Relaxed structures from a DFT study of interstitial Mg at the Lomer edge dislocation in Si (Fd-3m)

They can include metastable forms and reference structures, such as a clean host or a free molecule. Learned potentials proposed many of the starting structures, and made any amorphous part.

The defect in the dipole's cell (MgSi560, charge -2), relaxed in r2SCAN:
561
Lattice="19.118 -19.3038 -1.9265 19.1181 19.3038 1.9234 0 0 15.3992" pbc="T T T"
Si 19.193 -17.247 -0.002
Si 21.213 -15.865 -0.004
Si 17.386 -15.835 -0.003
Si 15.895 -11.676 -0.002
Si 19.632 -11.736 -0.004
Si 23.473 -11.736 -0.005
Si 12.122 -11.558 -0.001
Si 25.454 -10.374 -0.005
Si 10.19 -10.291 -0.001
Si 14.048 -10.293 -0.002
Si 17.786 -10.315 -0.003
Si 21.558 -10.345 -0.005
Si 8.275 -6.468 0
Si 12.122 -6.466 -0.001
Si 15.836 -6.302 -0.002
Si 19.543 -6.192 -0.004
Si 23.401 -6.172 -0.006
Si 27.34 -6.064 -0.01
Si 31.276 -6.062 -0.009
Si 10.198 -5.236 -0.001
Si 6.49 -5.02 -0.001
Si 13.906 -5.016 -0.001
Si 17.593 -4.81 -0.003
Si 21.407 -4.801 -0.004
Si 25.296 -4.749 -0.014
Si 33.326 -4.748 -0.011
Si 29.311 -4.632 -0.034
Si 9.011 -1.241 -0.001
Si 11.395 -1.238 0
Si 5.41 -0.763 -0.001
Si 14.994 -0.76 -0.002
Si 1.534 -0.706 -0.001
Si 18.857 -0.708 -0.002
Si 22.716 -0.675 -0.006
Si 35.895 -0.663 -0.006
Si 26.635 -0.538 -0.016
Si 31.96 -0.532 -0.015
Si 18.841 -18.589 1.923
Si 17.58 -14.48 1.922
Si 21.396 -14.495 1.922
Si 19.533 -13.104 1.921
Si 23.399 -13.138 1.92
Si 15.824 -12.991 1.922
Si 10.194 -9.008 1.924
Si 14.053 -9.006 1.923
Si 17.789 -8.978 1.922
Si 21.559 -8.955 1.92
Si 25.45 -8.941 1.921
Si 29.31 -8.933 1.922
Si 8.26 -7.745 1.924
Si 12.128 -7.743 1.924
Si 15.898 -7.618 1.923
Si 19.637 -7.56 1.921
Si 23.479 -7.572 1.92
Si 27.377 -7.495 1.921
Si 10.201 -3.988 1.924
Si 6.586 -3.717 1.924
Si 13.818 -3.713 1.924
Si 17.405 -3.454 1.921
Si 21.221 -3.433 1.92
Si 25.136 -3.368 1.92
Si 33.475 -3.362 1.924
Si 29.303 -3.24 1.923
Si 8.511 -2.475 1.924
Si 11.891 -2.474 1.925
Si 4.985 -2.097 1.924
Si 15.421 -2.093 1.923
Si 19.217 -2.049 1.923
Si 23.061 -2.016 1.922
Si 35.564 -2.011 1.922
Si 27.024 -1.912 1.924
Si 31.577 -1.905 1.922
Mg 29.283 -0.336 1.921
Si 7.944 1.896 1.924
Si 12.457 1.896 1.925
Si 3.936 2.023 1.923
Si 16.448 2.027 1.925
Si 20.297 2.056 1.924
Si 24.079 2.1 1.924
Si 34.518 2.103 1.921
Si 27.614 2.471 1.922
Si 30.989 2.472 1.923
Si 10.203 3.11 1.925
Si 6.046 3.341 1.923
Si 14.35 3.347 1.927
Si 18.29 3.44 1.926
Si 22.101 3.468 1.926
Si 25.684 3.716 1.922
Si 32.916 3.723 1.922
Si 29.302 3.989 1.923
Si 8.26 7.479 1.923
Si 12.128 7.478 1.925
Si 16.03 7.568 1.926
Si 19.866 7.568 1.925
Si 23.603 7.624 1.923
Si 27.377 7.745 1.923
Si 10.197 8.922 1.924
Si 14.055 8.93 1.925
Si 17.944 8.961 1.926
Si 21.714 8.987 1.924
Si 25.451 9.008 1.923
Si 23.679 12.998 1.923
Si 16.103 13.136 1.925
Si 19.969 13.112 1.925
Si 18.104 14.5 1.924
Si 21.923 14.49 1.924
Si 19.195 -17.245 3.848
Si 21.214 -15.864 3.847
Si 17.39 -15.832 3.85
Si 15.895 -11.677 3.848
Si 19.633 -11.736 3.846
Si 23.474 -11.735 3.846
Si 12.124 -11.554 3.848
Si 25.455 -10.373 3.847
Si 10.19 -10.29 3.849
Si 14.049 -10.291 3.848
Si 17.786 -10.315 3.847
Si 21.559 -10.344 3.845
Si 8.275 -6.468 3.849
Si 12.122 -6.466 3.848
Si 15.836 -6.302 3.848
Si 19.544 -6.191 3.844
Si 23.401 -6.172 3.845
Si 10.198 -5.235 3.849
Si 6.49 -5.02 3.849
Si 13.906 -5.016 3.849
Si 17.593 -4.81 3.846
Si 21.407 -4.8 3.846
Si 9.011 -1.241 3.849
Si 5.41 -0.763 3.85
Si 14.994 -0.76 3.848
Si 1.534 -0.706 3.85
Si 18.857 -0.708 3.848
Si 22.715 -0.675 3.849
Si 7.548 0.545 3.849
Si 12.858 0.549 3.85
Si 3.601 0.669 3.849
Si 20.663 0.719 3.849
Si 10.198 4.572 3.849
Si 6.174 4.739 3.848
Si 25.598 5.023 3.848
Si 33.012 5.026 3.847
Si 8.238 6.033 3.848
Si 23.667 6.309 3.847
Si 27.384 6.468 3.848
Si 31.225 6.47 3.848
Si 21.717 10.324 3.849
Si 25.454 10.295 3.847
Si 19.87 11.744 3.85
Si 23.609 11.683 3.848
Si 12.13 11.81 3.85
Si 22.114 15.847 3.849
Si 18.285 15.872 3.849
Si 20.303 17.254 3.848
Si 27.339 -6.064 3.852
Si 31.275 -6.062 3.856
Si 25.296 -4.749 3.855
Si 33.325 -4.747 3.858
Si 29.31 -4.633 3.878
Si 11.395 -1.238 3.85
Si 35.895 -0.664 3.85
Si 26.634 -0.538 3.861
Si 31.96 -0.533 3.86
Si 16.798 0.681 3.852
Si 24.507 0.781 3.859
Si 34.094 0.779 3.854
Si 28.092 1.275 3.883
Si 30.504 1.277 3.881
Si 14.217 4.743 3.852
Si 18.103 4.808 3.851
Si 21.909 4.821 3.851
Si 29.305 5.23 3.852
Si 12.159 6.036 3.851
Si 16.107 6.17 3.852
Si 19.962 6.203 3.851
Si 14.052 10.363 3.851
Si 17.945 10.352 3.851
Si 16.026 11.736 3.85
Si 18.843 -18.59 5.773
Si 17.585 -14.477 5.774
Si 21.397 -14.494 5.772
Si 19.536 -13.101 5.773
Si 23.4 -13.137 5.771
Si 15.831 -12.984 5.777
Si 10.194 -9.007 5.773
Si 14.053 -9.005 5.773
Si 17.791 -8.976 5.77
Si 21.56 -8.954 5.77
Si 25.45 -8.941 5.773
Si 29.31 -8.932 5.774
Si 8.26 -7.744 5.774
Si 12.128 -7.743 5.773
Si 15.899 -7.617 5.773
Si 19.638 -7.559 5.77
Si 23.479 -7.571 5.771
Si 27.375 -7.495 5.778
Si 10.201 -3.989 5.774
Si 6.586 -3.718 5.774
Si 13.817 -3.713 5.774
Si 17.404 -3.454 5.771
Si 21.222 -3.432 5.77
Si 25.156 -3.34 5.769
Si 33.457 -3.336 5.774
Si 29.302 -3.117 5.768
Si 8.511 -2.475 5.774
Si 11.891 -2.474 5.775
Si 4.985 -2.097 5.774
Si 15.42 -2.094 5.773
Si 19.214 -2.049 5.774
Si 23.067 -2.025 5.772
Si 35.56 -2.019 5.773
Si 27.052 -1.895 5.775
Si 31.558 -1.893 5.776
Si 7.944 1.896 5.774
Si 12.456 1.896 5.775
Si 3.938 2.023 5.774
Si 16.446 2.028 5.776
Si 20.294 2.057 5.774
Si 24.073 2.106 5.78
Si 34.523 2.108 5.776
Si 27.589 2.489 5.824
Si 31.013 2.491 5.822
Si 10.203 3.11 5.775
Si 6.047 3.342 5.773
Si 14.349 3.347 5.778
Si 18.288 3.441 5.778
Si 22.096 3.472 5.781
Si 25.667 3.733 5.781
Si 32.933 3.738 5.78
Si 29.301 3.982 5.778
Si 8.26 7.479 5.773
Si 12.128 7.479 5.775
Si 16.03 7.569 5.777
Si 19.865 7.569 5.776
Si 23.604 7.624 5.773
Si 27.375 7.748 5.772
Si 10.197 8.923 5.775
Si 14.055 8.93 5.777
Si 17.944 8.962 5.776
Si 21.714 8.987 5.773
Si 25.449 9.01 5.772
Si 23.679 12.998 5.772
Si 16.102 13.137 5.775
Si 19.968 13.113 5.774
Si 18.103 14.501 5.774
Si 21.923 14.49 5.773
Si 19.196 -17.246 7.697
Si 21.215 -15.865 7.696
Si 17.389 -15.835 7.696
Si 15.901 -11.668 7.698
Si 19.636 -11.732 7.696
Si 23.475 -11.735 7.696
Si 12.123 -11.553 7.698
Si 25.455 -10.373 7.698
Si 10.19 -10.289 7.699
Si 14.05 -10.29 7.698
Si 17.791 -10.309 7.697
Si 21.561 -10.342 7.695
Si 8.275 -6.469 7.699
Si 12.121 -6.467 7.699
Si 15.836 -6.302 7.698
Si 19.543 -6.192 7.695
Si 23.402 -6.167 7.694
Si 27.347 -6.043 7.695
Si 31.267 -6.041 7.697
Si 10.198 -5.236 7.699
Si 6.49 -5.02 7.699
Si 13.906 -5.017 7.699
Si 17.593 -4.81 7.696
Si 21.407 -4.8 7.696
Si 25.294 -4.739 7.694
Si 33.326 -4.739 7.698
Si 29.308 -4.579 7.697
Si 9.011 -1.242 7.698
Si 11.395 -1.238 7.7
Si 5.411 -0.764 7.699
Si 14.993 -0.76 7.697
Si 1.536 -0.706 7.699
Si 18.855 -0.708 7.698
Si 22.715 -0.675 7.695
Si 35.897 -0.663 7.697
Si 26.643 -0.549 7.697
Si 31.958 -0.543 7.699
Si 7.549 0.545 7.699
Si 12.858 0.549 7.7
Si 3.602 0.669 7.698
Si 16.797 0.68 7.701
Si 20.661 0.717 7.699
Si 24.514 0.771 7.699
Si 34.09 0.771 7.696
Si 28.112 1.23 7.716
Si 30.489 1.235 7.716
Si 10.198 4.572 7.7
Si 6.175 4.74 7.698
Si 14.216 4.744 7.702
Si 18.101 4.81 7.702
Si 21.904 4.825 7.704
Si 25.589 5.031 7.705
Si 33.02 5.035 7.704
Si 29.305 5.241 7.696
Si 8.238 6.033 7.699
Si 12.158 6.037 7.701
Si 16.106 6.171 7.703
Si 19.959 6.206 7.703
Si 23.66 6.316 7.703
Si 27.38 6.472 7.698
Si 31.228 6.474 7.697
Si 21.715 10.326 7.697
Si 25.453 10.296 7.697
Si 14.053 10.362 7.704
Si 17.944 10.353 7.701
Si 16.026 11.736 7.701
Si 19.869 11.746 7.698
Si 23.608 11.684 7.697
Si 12.133 11.809 7.707
Si 22.114 15.847 7.698
Si 18.285 15.872 7.7
Si 20.303 17.253 7.698
Si 18.843 -18.59 9.622
Si 17.585 -14.477 9.619
Si 21.397 -14.494 9.62
Si 19.536 -13.101 9.619
Si 23.4 -13.138 9.62
Si 15.831 -12.984 9.618
Si 10.194 -9.008 9.624
Si 14.053 -9.005 9.623
Si 17.791 -8.976 9.624
Si 21.561 -8.952 9.62
Si 25.453 -8.936 9.621
Si 29.31 -8.927 9.622
Si 8.26 -7.744 9.625
Si 12.128 -7.743 9.624
Si 15.899 -7.617 9.623
Si 19.638 -7.558 9.621
Si 23.48 -7.568 9.62
Si 27.378 -7.486 9.621
Si 10.201 -3.989 9.624
Si 6.586 -3.718 9.624
Si 13.818 -3.713 9.624
Si 17.404 -3.454 9.621
Si 21.222 -3.432 9.62
Si 25.161 -3.344 9.62
Si 33.452 -3.34 9.624
Si 29.301 -3.113 9.622
Si 8.51 -2.475 9.623
Si 11.891 -2.474 9.625
Si 4.985 -2.097 9.624
Si 15.42 -2.094 9.623
Si 19.215 -2.049 9.623
Si 23.066 -2.022 9.621
Si 35.559 -2.017 9.622
Si 27.054 -1.899 9.622
Si 31.555 -1.896 9.622
Si 7.945 1.895 9.623
Si 12.457 1.896 9.624
Si 3.938 2.023 9.623
Si 16.446 2.028 9.625
Si 20.294 2.056 9.623
Si 24.076 2.101 9.623
Si 34.522 2.104 9.621
Si 27.613 2.48 9.621
Si 30.992 2.482 9.623
Si 10.203 3.109 9.624
Si 6.048 3.341 9.622
Si 14.349 3.347 9.627
Si 18.289 3.44 9.626
Si 22.099 3.468 9.625
Si 25.682 3.717 9.622
Si 32.92 3.723 9.622
Si 29.302 3.995 9.622
Si 8.261 7.479 9.624
Si 12.128 7.479 9.626
Si 16.029 7.569 9.628
Si 19.861 7.573 9.626
Si 23.596 7.634 9.623
Si 27.375 7.749 9.622
Si 10.197 8.924 9.626
Si 14.055 8.93 9.628
Si 17.942 8.964 9.627
Si 21.708 8.994 9.623
Si 25.448 9.011 9.623
Si 23.679 12.998 9.623
Si 16.1 13.14 9.625
Si 19.969 13.113 9.624
Si 18.103 14.501 9.624
Si 21.923 14.49 9.623
Si 19.195 -17.245 11.546
Si 21.214 -15.865 11.545
Si 17.39 -15.831 11.543
Si 15.895 -11.677 11.548
Si 19.633 -11.735 11.545
Si 23.474 -11.736 11.544
Si 12.123 -11.554 11.549
Si 25.454 -10.374 11.543
Si 10.19 -10.29 11.549
Si 14.049 -10.291 11.548
Si 17.786 -10.315 11.547
Si 21.559 -10.344 11.544
Si 8.275 -6.468 11.549
Si 12.121 -6.466 11.549
Si 15.836 -6.302 11.548
Si 19.544 -6.191 11.545
Si 23.403 -6.167 11.546
Si 27.347 -6.042 11.546
Si 31.267 -6.04 11.549
Si 10.198 -5.235 11.549
Si 6.49 -5.02 11.549
Si 13.906 -5.016 11.549
Si 17.593 -4.81 11.546
Si 21.407 -4.799 11.546
Si 25.294 -4.739 11.546
Si 33.326 -4.738 11.549
Si 29.308 -4.579 11.548
Si 9.011 -1.242 11.548
Si 11.395 -1.238 11.55
Si 5.411 -0.764 11.549
Si 14.993 -0.76 11.547
Si 1.535 -0.706 11.549
Si 18.854 -0.708 11.547
Si 22.715 -0.675 11.546
Si 35.896 -0.663 11.547
Si 26.643 -0.55 11.547
Si 31.957 -0.543 11.546
Si 7.549 0.545 11.548
Si 12.858 0.549 11.55
Si 3.602 0.669 11.548
Si 16.797 0.68 11.55
Si 20.661 0.717 11.548
Si 24.514 0.771 11.548
Si 34.089 0.771 11.545
Si 28.112 1.23 11.526
Si 30.489 1.235 11.529
Si 10.198 4.571 11.549
Si 6.175 4.739 11.547
Si 18.102 4.808 11.55
Si 21.904 4.825 11.547
Si 25.589 5.032 11.539
Si 33.02 5.035 11.54
Si 29.304 5.241 11.548
Si 8.238 6.032 11.548
Si 19.96 6.205 11.548
Si 23.66 6.316 11.543
Si 27.38 6.473 11.547
Si 31.228 6.475 11.547
Si 21.715 10.326 11.55
Si 25.453 10.296 11.548
Si 23.608 11.684 11.548
Si 12.128 11.82 11.55
Si 22.114 15.847 11.548
Si 18.284 15.873 11.549
Si 20.303 17.253 11.547
Si 14.216 4.743 11.551
Si 12.159 6.035 11.55
Si 16.108 6.169 11.551
Si 14.05 10.369 11.55
Si 17.943 10.354 11.551
Si 16.025 11.739 11.551
Si 19.869 11.746 11.55
Si 27.588 2.49 13.418
Si 31.012 2.492 13.422
Si 18.841 -18.589 13.472
Si 17.58 -14.48 13.471
Si 21.395 -14.495 13.47
Si 19.533 -13.103 13.47
Si 23.399 -13.138 13.469
Si 15.824 -12.991 13.473
Si 10.194 -9.008 13.474
Si 14.053 -9.005 13.473
Si 17.789 -8.978 13.472
Si 21.559 -8.955 13.469
Si 25.45 -8.942 13.467
Si 29.311 -8.932 13.47
Si 8.26 -7.745 13.474
Si 12.128 -7.743 13.474
Si 15.899 -7.618 13.473
Si 19.638 -7.56 13.47
Si 23.479 -7.572 13.468
Si 27.375 -7.495 13.464
Si 10.201 -3.988 13.474
Si 6.586 -3.717 13.474
Si 13.817 -3.713 13.474
Si 17.404 -3.454 13.471
Si 21.222 -3.432 13.47
Si 25.157 -3.34 13.47
Si 33.457 -3.336 13.474
Si 29.303 -3.117 13.476
Si 8.511 -2.475 13.473
Si 11.891 -2.474 13.475
Si 4.985 -2.097 13.474
Si 15.42 -2.094 13.473
Si 19.215 -2.049 13.472
Si 23.067 -2.025 13.471
Si 35.56 -2.019 13.471
Si 27.053 -1.895 13.469
Si 31.558 -1.893 13.469
Si 7.945 1.895 13.473
Si 12.457 1.896 13.474
Si 3.938 2.023 13.473
Si 16.447 2.028 13.474
Si 20.294 2.057 13.473
Si 24.073 2.106 13.467
Si 34.523 2.108 13.465
Si 10.203 3.109 13.474
Si 6.047 3.341 13.472
Si 14.349 3.347 13.476
Si 18.289 3.44 13.475
Si 22.097 3.471 13.47
Si 25.666 3.733 13.463
Si 32.933 3.738 13.464
Si 29.3 3.982 13.466
Si 8.261 7.479 13.472
Si 12.129 7.479 13.474
Si 16.031 7.568 13.474
Si 19.865 7.569 13.474
Si 23.604 7.624 13.473
Si 27.375 7.748 13.473
Si 10.197 8.924 13.472
Si 14.056 8.929 13.473
Si 17.944 8.961 13.475
Si 21.714 8.987 13.474
Si 25.449 9.01 13.473
Si 23.679 12.998 13.473
Si 16.1 13.14 13.476
Si 19.968 13.114 13.475
Si 18.103 14.501 13.474
Si 21.923 14.49 13.473
Si 7.548 0.545 15.398
Si 12.858 0.549 15.399
Si 3.601 0.67 15.397
Si 16.798 0.68 15.399
Si 20.664 0.718 15.399
Si 24.508 0.781 15.389
Si 34.095 0.779 15.386
Si 28.092 1.276 15.359
Si 30.504 1.278 15.363
Si 10.198 4.572 15.398
Si 6.174 4.739 15.397
Si 14.217 4.743 15.4
Si 18.103 4.808 15.4
Si 21.909 4.821 15.399
Si 25.597 5.022 15.397
Si 33.012 5.027 15.396
Si 29.305 5.23 15.392
Si 8.238 6.033 15.397
Si 12.159 6.036 15.399
Si 16.108 6.17 15.4
Si 19.962 6.203 15.4
Si 23.667 6.309 15.399
Si 27.384 6.468 15.397
Si 31.224 6.47 15.396
Si 21.717 10.324 15.398
Si 25.454 10.296 15.398
Si 14.054 10.362 15.396
Si 17.945 10.351 15.4
Si 16.027 11.736 15.399
Si 19.87 11.745 15.399
Si 23.609 11.683 15.398
Si 12.133 11.809 15.392
Si 22.114 15.847 15.398
Si 18.285 15.872 15.399
Si 20.303 17.254 15.397
